Relaxed structures from a DFT study of cyclo[C(CH2CH3)CH2CH2CH2CH] adsorbed on Ni/Si-terminated NiSi(010) (axes b < a < c)

They can include metastable forms and reference structures, such as a clean host or a free molecule. Learned potentials proposed many of the starting structures, and made any amorphous part.

A slab (C7H12Ni40Si40), relaxed in rev-vdW-DF2 with the first 32 atoms held:
99
Lattice="11.2008 0 0 -5.6004 10.3126 0 0 0 25" pbc="T T F"
Ni 1.742 0.04 6
Ni 7.342 0.04 6
Si -0.473 0.931 6
Si 5.128 0.931 6
Ni 1.058 2.618 6
Ni 6.659 2.618 6
Si 3.273 3.509 6
Si 8.873 3.509 6
Ni 1.742 5.196 6
Ni 7.343 5.196 6
Si -0.473 6.087 6
Si 5.128 6.087 6
Ni 1.058 7.774 6
Ni 6.659 7.774 6
Si -2.328 8.666 6
Si 3.273 8.666 6
Si 2.328 1.647 7.682
Si 7.928 1.647 7.682
Ni -1.058 2.538 7.682
Ni 4.542 2.538 7.682
Si 0.473 4.225 7.682
Si 6.073 4.225 7.682
Ni -1.742 5.117 7.682
Ni 3.858 5.117 7.682
Si -3.273 6.803 7.682
Si 2.328 6.803 7.682
Ni -1.058 7.695 7.682
Ni 4.542 7.695 7.682
Si 0.473 9.382 7.682
Si 6.073 9.382 7.682
Ni -1.742 10.273 7.682
Ni 3.858 10.273 7.682
Si -0.428 0.941 9.311
Ni 1.08 2.638 9.344
Si 8.838 3.527 9.31
Ni 1.767 5.196 9.337
Si -0.459 6.105 9.345
Si 5.149 6.086 9.344
Si 3.242 8.665 9.335
Ni 1.761 0.046 9.351
Ni 7.316 0.049 9.387
Si 5.103 0.942 9.375
Ni 6.63 2.628 9.352
Si 3.302 3.492 9.385
Ni 7.339 5.213 9.364
Ni 1.05 7.791 9.371
Ni 6.676 7.786 9.394
Si -2.322 8.671 9.361
Ni -1.07 2.559 10.922
Ni 3.869 10.294 10.931
Si 2.321 1.635 11.049
Si 7.96 1.69 10.991
Si 0.463 4.236 10.993
Ni -1.723 5.109 10.99
Ni 3.891 5.107 11.027
Si 2.368 6.779 11.014
Ni 4.539 7.69 10.991
Si 6.024 9.413 11.01
Si 6.066 4.178 11.056
Si -3.229 6.803 11.075
Ni -1.086 7.699 11.056
Si 0.413 9.394 11.069
Ni -1.749 10.272 11.073
Ni 4.515 2.503 11.151
Ni 7.401 0.097 12.468
Ni 0.997 2.67 12.533
Ni 1.096 7.791 12.519
Ni 6.66 7.85 12.517
Ni 1.613 0.113 12.572
Ni 6.71 2.618 12.591
Ni 1.732 5.227 12.559
Ni 7.376 5.187 12.557
Si -0.378 6.055 12.612
Si 5.259 6.079 12.626
Si 3.214 8.662 12.607
Si 10.667 0.969 12.653
Si 8.868 3.446 12.679
Si 3.154 3.516 12.671
Si -2.407 8.745 12.747
Si 5.205 0.855 12.794
H 2.5 0.898 14.183
C -1.489 9.023 14.435
C 4.542 0.206 14.522
H -0.607 8.36 14.463
C 3.243 0.847 15.026
H 6.375 2.355 14.957
H 0.974 10.132 15.158
H 3.349 1.889 15.362
H -3.273 8.141 15.396
C 5.693 0.361 15.55
C -2.423 8.793 15.657
C 6.083 1.8 15.874
C -2.901 10.201 16.096
H -3.996 10.269 16.177
H 5.265 2.36 16.349
H 6.951 1.829 16.549
H -1.877 8.287 16.468
H -0.19 10.154 16.484
H 3.112 0.15 17.083

A slab (C7H12Ni40Si40), relaxed in rev-vdW-DF2 with the first 32 atoms held:
99
Lattice="11.2008 0 0 -5.6004 10.3126 0 0 0 25" pbc="T T F"
Ni 1.742 0.04 6
Ni 7.342 0.04 6
Si -0.473 0.931 6
Si 5.128 0.931 6
Ni 1.058 2.618 6
Ni 6.659 2.618 6
Si 3.273 3.509 6
Si 8.873 3.509 6
Ni 1.742 5.196 6
Ni 7.343 5.196 6
Si -0.473 6.087 6
Si 5.128 6.087 6
Ni 1.058 7.774 6
Ni 6.659 7.774 6
Si -2.328 8.666 6
Si 3.273 8.666 6
Si 2.328 1.647 7.682
Si 7.928 1.647 7.682
Ni -1.058 2.538 7.682
Ni 4.542 2.538 7.682
Si 0.473 4.225 7.682
Si 6.073 4.225 7.682
Ni -1.742 5.117 7.682
Ni 3.858 5.117 7.682
Si -3.273 6.803 7.682
Si 2.328 6.803 7.682
Ni -1.058 7.695 7.682
Ni 4.542 7.695 7.682
Si 0.473 9.382 7.682
Si 6.073 9.382 7.682
Ni -1.742 10.273 7.682
Ni 3.858 10.273 7.682
Ni 1.768 0.047 9.348
Si -0.415 0.938 9.3
Si 8.832 3.533 9.303
Ni 1.769 5.195 9.336
Si -0.461 6.111 9.347
Si 5.147 6.082 9.344
Si 3.235 8.659 9.329
Ni 7.311 0.049 9.381
Si 5.097 0.944 9.379
Ni 1.087 2.638 9.35
Ni 6.626 2.628 9.351
Si 3.306 3.489 9.389
Ni 7.336 5.214 9.367
Ni 1.046 7.793 9.376
Ni 6.678 7.785 9.393
Si -2.317 8.672 9.367
Ni -1.065 2.563 10.891
Ni 3.87 10.289 10.898
Si 7.969 1.69 10.976
Si 0.461 4.247 10.991
Ni -1.721 5.116 10.989
Ni 3.891 5.101 11.037
Si 2.369 6.775 11.012
Ni 4.541 7.683 10.98
Si 6.019 9.415 11.001
Si 2.308 1.619 11.07
Si 6.066 4.171 11.06
Si -3.23 6.805 11.074
Ni -1.09 7.713 11.078
Si 0.418 9.402 11.075
Ni -1.748 10.278 11.088
Ni 4.511 2.5 11.17
Ni 7.435 0.093 12.455
Ni 0.965 2.665 12.528
Ni 1.103 7.795 12.515
Ni 6.651 7.852 12.505
Ni 1.564 0.112 12.595
Si 10.61 0.979 12.646
Ni 6.733 2.612 12.585
Ni 1.722 5.233 12.564
Ni 7.385 5.179 12.552
Si -0.383 6.067 12.622
Si 5.269 6.076 12.623
Si 3.231 8.648 12.605
Si 8.893 3.438 12.668
Si 3.116 3.506 12.658
Si 5.237 0.851 12.806
Si -2.424 8.771 12.752
C -1.584 9.08 14.481
H 1.65 0.188 14.594
C 4.652 0.201 14.573
H -0.813 8.305 14.629
H 3.27 1.971 14.686
H 6.832 2.039 14.902
H 1.066 9.804 14.982
C 3.546 1.067 15.258
C 2.342 0.15 15.481
C 5.915 0.136 15.474
H -3.399 8.26 15.455
C -2.657 9.065 15.583
C 6.551 1.48 15.818
H 3.919 1.431 16.228
H 1.717 0.444 16.337
H 7.476 1.338 16.396
H 5.883 2.129 16.403
H 0.031 9.932 16.412
H -2.186 8.93 16.574

A slab (C7H12Ni40Si40), relaxed in rev-vdW-DF2 with the first 32 atoms held:
99
Lattice="11.2008 0 0 -5.6004 10.3126 0 0 0 25" pbc="T T F"
Ni 1.742 0.04 6
Ni 7.342 0.04 6
Si -0.473 0.931 6
Si 5.128 0.931 6
Ni 1.058 2.618 6
Ni 6.659 2.618 6
Si 3.273 3.509 6
Si 8.873 3.509 6
Ni 1.742 5.196 6
Ni 7.343 5.196 6
Si -0.473 6.087 6
Si 5.128 6.087 6
Ni 1.058 7.774 6
Ni 6.659 7.774 6
Si -2.328 8.666 6
Si 3.273 8.666 6
Si 2.328 1.647 7.682
Si 7.928 1.647 7.682
Ni -1.058 2.538 7.682
Ni 4.542 2.538 7.682
Si 0.473 4.225 7.682
Si 6.073 4.225 7.682
Ni -1.742 5.117 7.682
Ni 3.858 5.117 7.682
Si -3.273 6.803 7.682
Si 2.328 6.803 7.682
Ni -1.058 7.695 7.682
Ni 4.542 7.695 7.682
Si 0.473 9.382 7.682
Si 6.073 9.382 7.682
Ni -1.742 10.273 7.682
Ni 3.858 10.273 7.682
Ni 1.761 0.047 9.349
Si -0.433 0.941 9.316
Ni 1.078 2.636 9.346
Si 8.84 3.525 9.312
Ni 1.767 5.194 9.333
Si -0.461 6.108 9.348
Si 5.156 6.083 9.338
Si 3.24 8.671 9.331
Ni 7.317 0.051 9.377
Si 5.102 0.94 9.377
Ni 6.631 2.625 9.36
Si 3.302 3.49 9.384
Ni 7.343 5.212 9.358
Ni 1.05 7.795 9.378
Ni 6.68 7.787 9.391
Si -2.318 8.675 9.365
Ni -1.074 2.559 10.93
Ni 3.867 10.292 10.944
Si 2.325 1.635 11.045
Si 7.955 1.674 10.999
Si 0.458 4.239 10.991
Si 6.068 4.189 11.05
Ni -1.726 5.108 10.992
Ni 3.896 5.106 11.022
Si 2.373 6.77 11.001
Ni 4.547 7.689 10.971
Si 6.03 9.412 11.009
Si -3.227 6.804 11.072
Ni -1.084 7.706 11.062
Si 0.42 9.411 11.08
Ni -1.744 10.274 11.085
Ni 4.515 2.505 11.151
Ni 7.399 0.099 12.515
Ni 1.004 2.674 12.526
Ni 1.097 7.782 12.497
Ni 6.665 7.85 12.52
Ni 1.619 0.11 12.571
Si -0.524 0.975 12.648
Ni 6.701 2.623 12.573
Ni 1.73 5.229 12.556
Ni 7.37 5.196 12.562
Si -0.383 6.055 12.613
Si 5.252 6.087 12.63
Si 3.214 8.64 12.581
Si 8.849 3.446 12.679
Si 3.159 3.524 12.668
Si 5.202 0.868 12.819
Si -2.4 8.744 12.762
H 2.481 0.949 14.084
C 4.507 0.222 14.54
H -0.59 8.374 14.463
C -1.476 9.029 14.455
H 7.46 0.069 14.761
C 3.163 0.834 14.97
H 3.262 1.859 15.364
H -3.125 7.986 15.493
C 5.527 0.535 15.672
H 5.712 1.626 15.657
C -2.391 8.786 15.678
H 1.14 9.02 15.651
C 1.259 10.114 15.654
H -4.16 10.106 15.828
C -3.07 10.15 15.966
H 7.463 0.075 16.533
H -1.782 8.464 16.538
H 5.031 0.331 16.638
H 2.708 0.154 17.004

A slab (C7H12Ni40Si40), relaxed in rev-vdW-DF2 with the first 32 atoms held:
99
Lattice="11.2008 0 0 -5.6004 10.3126 0 0 0 25" pbc="T T F"
Ni 1.742 0.04 6
Ni 7.342 0.04 6
Si -0.473 0.931 6
Si 5.128 0.931 6
Ni 1.058 2.618 6
Ni 6.659 2.618 6
Si 3.273 3.509 6
Si 8.873 3.509 6
Ni 1.742 5.196 6
Ni 7.343 5.196 6
Si -0.473 6.087 6
Si 5.128 6.087 6
Ni 1.058 7.774 6
Ni 6.659 7.774 6
Si -2.328 8.666 6
Si 3.273 8.666 6
Si 2.328 1.647 7.682
Si 7.928 1.647 7.682
Ni -1.058 2.538 7.682
Ni 4.542 2.538 7.682
Si 0.473 4.225 7.682
Si 6.073 4.225 7.682
Ni -1.742 5.117 7.682
Ni 3.858 5.117 7.682
Si -3.273 6.803 7.682
Si 2.328 6.803 7.682
Ni -1.058 7.695 7.682
Ni 4.542 7.695 7.682
Si 0.473 9.382 7.682
Si 6.073 9.382 7.682
Ni -1.742 10.273 7.682
Ni 3.858 10.273 7.682
Si 5.173 0.945 9.308
Ni 6.681 2.638 9.345
Si 3.247 3.526 9.316
Ni 7.362 5.201 9.343
Si -0.455 6.085 9.344
Si -2.364 8.662 9.331
Ni 1.716 0.049 9.384
Ni 7.364 0.045 9.355
Si -0.494 0.939 9.373
Ni 1.032 2.627 9.354
Si 8.898 3.498 9.381
Ni 1.74 5.211 9.358
Si 5.139 6.114 9.352
Ni 1.074 7.782 9.384
Ni 6.646 7.793 9.37
Si 3.287 8.666 9.372
Ni 4.538 2.556 10.94
Ni -1.733 10.291 10.92
Si 2.372 1.69 10.983
Si 0.458 4.194 11.04
Si 6.072 4.226 11.003
Ni -1.721 5.111 11.027
Ni 3.88 5.112 10.987
Si -3.25 6.789 11.031
Ni -1.073 7.686 10.986
Si 0.41 9.398 10.986
Si 7.94 1.642 11.051
Ni -1.08 2.511 11.137
Si 2.373 6.806 11.064
Ni 4.516 7.707 11.103
Si 6.028 9.39 11.075
Ni 3.862 10.266 11.069
Ni 1.81 0.11 12.472
Ni 7.21 0.098 12.52
Ni 1.769 5.194 12.545
Ni 1.059 7.848 12.502
Ni 1.118 2.636 12.561
Ni 6.612 2.65 12.55
Ni 7.334 5.221 12.568
Si 5.224 6.045 12.611
Si -0.351 6.081 12.621
Ni 6.701 7.804 12.563
Si -2.368 8.675 12.619
Si 5.076 0.948 12.656
Si 3.264 3.455 12.68
Si 8.761 3.502 12.69
Si -0.376 0.886 12.768
Si 3.198 8.753 12.787
H 5.909 8.416 14.29
C 10.01 0.398 14.45
H 9.141 1.079 14.53
C 3.909 9.232 14.556
H 1.98 7.194 15.04
C 5.149 8.52 15.105
H 1.886 9.751 15.138
H 0.717 1.108 15.315
H 4.96 7.502 15.475
C -0.199 0.586 15.638
C 2.731 9.176 15.564
C 2.252 7.776 15.937
C 5.729 9.476 16.157
H -4.392 9.318 16.294
H -0.652 1.208 16.425
H 3.021 7.208 16.481
H 3.026 9.722 16.479
H 1.36 7.828 16.578
H 5.251 9.298 17.134
